Relaxed structures from a DFT study of cyclo[C(CH)CCCHCH] adsorbed on Si-terminated NiSi2(111)

They can include metastable forms and reference structures, such as a clean host or a free molecule. Learned potentials proposed many of the starting structures, and made any amorphous part.

A slab (C6H3Ni36Si72), relaxed in rev-vdW-DF2 with the first 54 atoms held:
117
Lattice="11.5344 0 0 -5.7672 9.9891 0 0 0 27.5" pbc="T T F"
Si 0 2.22 6
Si 3.845 2.22 6
Si 7.69 2.22 6
Si -1.922 5.55 6
Si 1.922 5.55 6
Si 5.767 5.55 6
Si -3.845 8.879 6
Si 0 8.879 6
Si 3.845 8.879 6
Ni 1.922 1.11 6.785
Ni 5.767 1.11 6.785
Ni 9.612 1.11 6.785
Ni 0 4.44 6.785
Ni 3.845 4.44 6.785
Ni 7.69 4.44 6.785
Ni -1.922 7.769 6.785
Ni 1.922 7.769 6.785
Ni 5.767 7.769 6.785
Si 0 0 7.57
Si 3.845 0 7.57
Si 7.69 0 7.57
Si -1.922 3.33 7.57
Si 1.922 3.33 7.57
Si 5.767 3.33 7.57
Si -3.845 6.659 7.57
Si 0 6.659 7.57
Si 3.845 6.659 7.57
Si 1.922 1.11 9.139
Si 5.767 1.11 9.139
Si 9.612 1.11 9.139
Si 0 4.44 9.139
Si 3.845 4.44 9.139
Si 7.69 4.44 9.139
Si -1.922 7.769 9.139
Si 1.922 7.769 9.139
Si 5.767 7.769 9.139
Ni 0 0 9.924
Ni 3.845 0 9.924
Ni 7.69 0 9.924
Ni -1.922 3.33 9.924
Ni 1.922 3.33 9.924
Ni 5.767 3.33 9.924
Ni -3.845 6.659 9.924
Ni 0 6.659 9.924
Ni 3.845 6.659 9.924
Si 0 2.22 10.709
Si 3.845 2.22 10.709
Si 7.69 2.22 10.709
Si -1.922 5.55 10.709
Si 1.922 5.55 10.709
Si 5.767 5.55 10.709
Si -3.845 8.879 10.709
Si 0 8.879 10.709
Si 3.845 8.879 10.709
Si -1.888 3.316 12.273
Si 1.977 3.318 12.284
Si 5.782 3.281 12.274
Si 0.028 6.645 12.269
Si 3.863 6.632 12.268
Si 7.697 6.632 12.282
Si -5.723 9.968 12.277
Si -1.891 9.963 12.281
Si 1.947 9.963 12.269
Ni 0.061 2.212 13.031
Ni -1.899 5.531 13.04
Ni 5.763 5.491 13.046
Ni 3.882 2.174 13.118
Ni 7.721 2.192 13.054
Ni 1.946 5.549 13.08
Ni -3.814 8.856 13.078
Ni 0.04 8.861 13.062
Ni 3.878 8.851 13.052
Si 9.666 1.093 13.762
Si 0.023 4.427 13.846
Si 7.708 4.416 13.824
Si -1.867 7.742 13.845
Si 5.791 7.706 13.81
Si 1.967 1.075 13.92
Si 5.812 1.074 13.917
Si 3.845 4.393 13.901
Si 1.954 7.766 13.901
Si 0.129 2.233 15.371
Si 7.736 2.164 15.419
Si 5.74 5.417 15.43
Si -1.896 5.53 15.424
Si -3.765 8.775 15.442
Si 3.887 8.828 15.409
Si 3.89 2.123 15.543
Si 1.949 5.603 15.466
Si 0.028 8.828 15.457
Ni 9.773 1.123 15.988
Ni 0.029 4.43 16.147
Ni 7.693 4.389 16.113
Ni 5.787 7.607 16.095
Ni 3.792 4.343 16.226
Ni -1.875 7.705 16.163
Ni 1.938 0.986 16.282
Ni 5.888 1.047 16.253
Ni 1.99 7.835 16.253
Si 5.83 9.746 16.744
Si 9.582 3.324 16.86
Si 0.065 6.628 16.947
Si 3.86 6.581 16.931
Si 7.72 6.581 16.883
Si 1.876 3.303 17.049
Si 5.79 3.287 16.963
Si -1.817 9.896 16.968
Si 7.904 0.079 17.08
C 10.706 0.699 18.043
C 9.292 1.01 18.094
C 1.43 1.914 18.205
C -0.022 1.782 18.561
C 9.261 2.392 18.671
H 2.169 1.581 18.943
C -0.899 2.751 19.03
H 8.383 2.803 19.176
H -0.623 3.709 19.473

A slab (C6H3Ni36Si72), relaxed in rev-vdW-DF2 with the first 54 atoms held:
117
Lattice="11.5344 0 0 -5.7672 9.9891 0 0 0 27.5" pbc="T T F"
Si 0 2.22 6
Si 3.845 2.22 6
Si 7.69 2.22 6
Si -1.922 5.55 6
Si 1.922 5.55 6
Si 5.767 5.55 6
Si -3.845 8.879 6
Si 0 8.879 6
Si 3.845 8.879 6
Ni 1.922 1.11 6.785
Ni 5.767 1.11 6.785
Ni 9.612 1.11 6.785
Ni 0 4.44 6.785
Ni 3.845 4.44 6.785
Ni 7.69 4.44 6.785
Ni -1.922 7.769 6.785
Ni 1.922 7.769 6.785
Ni 5.767 7.769 6.785
Si 0 0 7.57
Si 3.845 0 7.57
Si 7.69 0 7.57
Si -1.922 3.33 7.57
Si 1.922 3.33 7.57
Si 5.767 3.33 7.57
Si -3.845 6.659 7.57
Si 0 6.659 7.57
Si 3.845 6.659 7.57
Si 1.922 1.11 9.139
Si 5.767 1.11 9.139
Si 9.612 1.11 9.139
Si 0 4.44 9.139
Si 3.845 4.44 9.139
Si 7.69 4.44 9.139
Si -1.922 7.769 9.139
Si 1.922 7.769 9.139
Si 5.767 7.769 9.139
Ni 0 0 9.924
Ni 3.845 0 9.924
Ni 7.69 0 9.924
Ni -1.922 3.33 9.924
Ni 1.922 3.33 9.924
Ni 5.767 3.33 9.924
Ni -3.845 6.659 9.924
Ni 0 6.659 9.924
Ni 3.845 6.659 9.924
Si 0 2.22 10.709
Si 3.845 2.22 10.709
Si 7.69 2.22 10.709
Si -1.922 5.55 10.709
Si 1.922 5.55 10.709
Si 5.767 5.55 10.709
Si -3.845 8.879 10.709
Si 0 8.879 10.709
Si 3.845 8.879 10.709
Si -1.893 3.314 12.282
Si 1.945 3.315 12.277
Si 5.794 3.276 12.273
Si -3.806 6.64 12.279
Si 3.873 6.64 12.271
Si 0.028 6.676 12.279
Si -5.731 9.976 12.286
Si -1.89 9.978 12.279
Si 1.971 9.977 12.275
Ni 5.799 5.492 13.008
Ni 1.942 5.551 13.033
Ni 0.028 2.204 13.053
Ni 3.857 2.189 13.071
Ni 7.729 2.188 13.071
Ni -1.884 5.545 13.053
Ni -3.803 8.862 13.064
Ni 0.05 8.909 13.089
Ni 3.89 8.851 13.076
Si 0.034 4.422 13.846
Si 3.86 4.419 13.813
Si 7.734 4.408 13.833
Si 5.82 7.715 13.786
Si 1.935 1.085 13.894
Si 5.797 1.141 13.945
Si 9.65 1.087 13.886
Si -1.867 7.771 13.854
Si 1.955 7.767 13.876
Si 5.817 5.432 15.348
Si 0.024 2.234 15.45
Si -1.832 5.56 15.44
Si 1.906 5.551 15.4
Si 3.808 2.204 15.473
Si 7.759 2.207 15.491
Si 3.946 8.828 15.46
Si -3.779 8.86 15.469
Si 0.102 8.972 15.488
Ni 5.893 7.611 16.01
Ni 7.788 4.417 16.105
Ni 3.81 4.452 16.093
Ni -1.778 7.828 16.138
Ni 1.883 1.058 16.22
Ni 9.685 1.05 16.195
Ni 0.038 4.443 16.162
Ni 2.004 7.792 16.195
Ni 5.789 1.246 16.289
Si 3.88 0.035 16.939
Si -1.862 3.3 16.927
Si 1.943 3.312 16.923
Si -3.637 6.648 16.915
Si 3.867 6.615 16.914
Si 0.088 6.665 16.893
Si 7.728 0.037 16.962
Si 5.758 9.831 17.013
Si 5.702 3.54 17.085
C 5.312 7.048 18.011
C 5.871 8.411 18.291
C 6.319 4.634 18.457
C 6.23 6.048 18.576
C 7.413 6.833 18.987
C -4.46 8.236 18.98
H 7.113 4.188 19.071
H -3.774 9.035 19.259
H -3.319 6.394 19.587

A slab (C6H3Ni36Si72), relaxed in rev-vdW-DF2 with the first 54 atoms held:
117
Lattice="11.5344 0 0 -5.7672 9.9891 0 0 0 27.5" pbc="T T F"
Si 0 2.22 6
Si 3.845 2.22 6
Si 7.69 2.22 6
Si -1.922 5.55 6
Si 1.922 5.55 6
Si 5.767 5.55 6
Si -3.845 8.879 6
Si 0 8.879 6
Si 3.845 8.879 6
Ni 1.922 1.11 6.785
Ni 5.767 1.11 6.785
Ni 9.612 1.11 6.785
Ni 0 4.44 6.785
Ni 3.845 4.44 6.785
Ni 7.69 4.44 6.785
Ni -1.922 7.769 6.785
Ni 1.922 7.769 6.785
Ni 5.767 7.769 6.785
Si 0 0 7.57
Si 3.845 0 7.57
Si 7.69 0 7.57
Si -1.922 3.33 7.57
Si 1.922 3.33 7.57
Si 5.767 3.33 7.57
Si -3.845 6.659 7.57
Si 0 6.659 7.57
Si 3.845 6.659 7.57
Si 1.922 1.11 9.139
Si 5.767 1.11 9.139
Si 9.612 1.11 9.139
Si 0 4.44 9.139
Si 3.845 4.44 9.139
Si 7.69 4.44 9.139
Si -1.922 7.769 9.139
Si 1.922 7.769 9.139
Si 5.767 7.769 9.139
Ni 0 0 9.924
Ni 3.845 0 9.924
Ni 7.69 0 9.924
Ni -1.922 3.33 9.924
Ni 1.922 3.33 9.924
Ni 5.767 3.33 9.924
Ni -3.845 6.659 9.924
Ni 0 6.659 9.924
Ni 3.845 6.659 9.924
Si 0 2.22 10.709
Si 3.845 2.22 10.709
Si 7.69 2.22 10.709
Si -1.922 5.55 10.709
Si 1.922 5.55 10.709
Si 5.767 5.55 10.709
Si -3.845 8.879 10.709
Si 0 8.879 10.709
Si 3.845 8.879 10.709
Si -1.899 3.315 12.279
Si 1.971 3.301 12.268
Si 5.784 3.315 12.279
Si -3.812 6.64 12.278
Si 0.035 6.636 12.278
Si 3.888 6.646 12.265
Si -5.732 9.975 12.27
Si -1.893 9.965 12.276
Si 1.941 9.981 12.277
Ni 0.05 2.206 13.044
Ni 1.984 5.521 13.034
Ni 3.878 8.867 13.049
Ni 3.874 2.179 13.101
Ni 7.699 2.215 13.054
Ni -1.888 5.528 13.071
Ni 5.8 5.542 13.073
Ni -3.819 8.863 13.056
Ni 0.031 8.854 13.062
Si 9.641 1.111 13.789
Si 0.056 4.426 13.802
Si 1.963 7.737 13.806
Si 1.943 1.078 13.9
Si 5.807 1.073 13.895
Si 3.897 4.405 13.866
Si 7.722 4.426 13.864
Si -1.899 7.756 13.854
Si 5.797 7.764 13.87
Si 0.063 2.2 15.416
Si 2.03 5.5 15.407
Si -3.796 8.843 15.446
Si 3.88 8.88 15.404
Si 3.877 2.146 15.5
Si 7.677 2.219 15.461
Si -1.857 5.54 15.465
Si 5.809 5.551 15.463
Si 0.024 8.808 15.452
Ni 9.613 1.171 16.039
Ni 0.11 4.441 16.068
Ni 1.983 7.699 16.078
Ni 5.81 1.025 16.219
Ni 1.899 1.051 16.236
Ni 3.933 4.37 16.175
Ni 7.733 4.452 16.167
Ni -1.891 7.736 16.168
Ni 5.78 7.8 16.187
Si -1.82 3.373 16.848
Si 1.968 3.306 16.9
Si 5.849 3.276 16.936
Si 0.069 6.63 16.897
Si 3.885 6.617 16.897
Si -3.827 6.661 16.909
Si -1.907 9.943 16.941
Si 1.978 9.854 16.92
Si 11.421 0.018 17.004
C 9.853 0.766 17.998
C 2.98 9.949 18.477
C -1.485 3.137 18.663
C 9.989 1.821 19.041
H -1.564 3.945 19.398
C 8.549 0.249 19.869
C 9.361 1.302 20.244
H 2.028 9.769 20.501
H 9.368 1.802 21.211
